Relaxed structures: ZrNi2Ge3

Films of ZrNi2Ge3 were cut with (001) or (101) faces. Each has the bulk's composition, and bare surfaces. Indices refer to the conventional cell of the ordered crystal (I4/mmm). The in-plane lattice was held at the bulk's, and all atoms relaxed.

The (001) surface of ZrNi2Ge3 (I4/mmm), 11.9 Å film, relaxed in r2SCAN:
12
Lattice="3.9185 0 0 0 3.9185 0 0 0 22.4473" pbc="T T F"
Ge 1.959 0 6.351
Ge 0 1.959 6.351
Ni 1.959 1.959 7.685
Zr 0 0 8.996
Ge 1.959 1.959 9.927
Ni 1.959 0 11.224
Ni 0 1.959 11.224
Ge 0 0 12.521
Zr 1.959 1.959 13.451
Ni 0 0 14.762
Ge 1.959 0 16.096
Ge 0 1.959 16.096

The (001) surface of ZrNi2Ge3 (I4/mmm), 11.9 Å film, relaxed in PBEsol:
12
Lattice="3.8958 0 0 0 3.8958 0 0 0 22.4473" pbc="T T F"
Ge 1.948 0 6.349
Ge 0 1.948 6.349
Ni 1.948 1.948 7.697
Zr 0 0 8.987
Ge 1.948 1.948 9.927
Ni 1.948 0 11.224
Ni 0 1.948 11.224
Ge 0 0 12.52
Zr 1.948 1.948 13.461
Ni 0 0 14.75
Ge 1.948 0 16.098
Ge 0 1.948 16.098

The (101) surface of ZrNi2Ge3 (I4/mmm), 7.7 Å film, relaxed in r2SCAN:
24
Lattice="12.2589 -0.0082 0 -0.6237 3.8686 0 0 0 20.2907" pbc="T T F"
Ge 10.383 3.659 6.366
Ni 9.589 1.546 6.732
Ge 7.307 1.178 6.89
Ni 5.961 2.946 7.504
Ge 1.79 2.273 7.813
Zr 4.216 0.68 7.997
Ge 11.498 1.854 8.089
Zr 8.468 3.35 8.632
Ni 6.663 1.074 9.21
Ge 5.078 2.803 9.618
Ge 2.097 0.338 9.861
Ni 2.89 2.451 10.04
Ni 10.608 1.71 10.25
Ge 11.401 3.823 10.43
Ge 8.42 1.358 10.673
Ni 6.835 3.086 11.081
Zr 5.03 0.811 11.659
Ge 2 2.307 12.202
Zr 9.282 3.481 12.293
Ge 11.708 1.888 12.478
Ni 7.537 1.215 12.786
Ge 6.192 2.983 13.4
Ni 3.91 2.615 13.558
Ge 3.115 0.502 13.925

The (101) surface of ZrNi2Ge3 (I4/mmm), 7.7 Å film, relaxed in PBEsol:
24
Lattice="12.238 0 0 -0.6201 3.8461 0 0 0 20.2907" pbc="T T F"
Ge 10.395 3.649 6.404
Ni 9.601 1.548 6.817
Ge 7.32 1.18 6.898
Ni 5.952 2.933 7.497
Ge 1.82 2.266 7.813
Zr 4.214 0.679 8.023
Ge 11.53 1.859 8.132
Zr 8.443 3.334 8.654
Ni 6.662 1.074 9.201
Ge 5.085 2.793 9.613
Ge 2.099 0.338 9.877
Ni 2.906 2.442 10.035
Ni 10.572 1.704 10.256
Ge 11.379 3.808 10.414
Ge 8.394 1.353 10.678
Ni 6.816 3.072 11.089
Zr 5.035 0.812 11.637
Ge 1.948 2.287 12.159
Zr 9.264 3.467 12.267
Ge 11.658 1.88 12.478
Ni 7.526 1.213 12.793
Ge 6.158 2.966 13.393
Ni 3.877 2.598 13.474
Ge 3.083 0.497 13.887
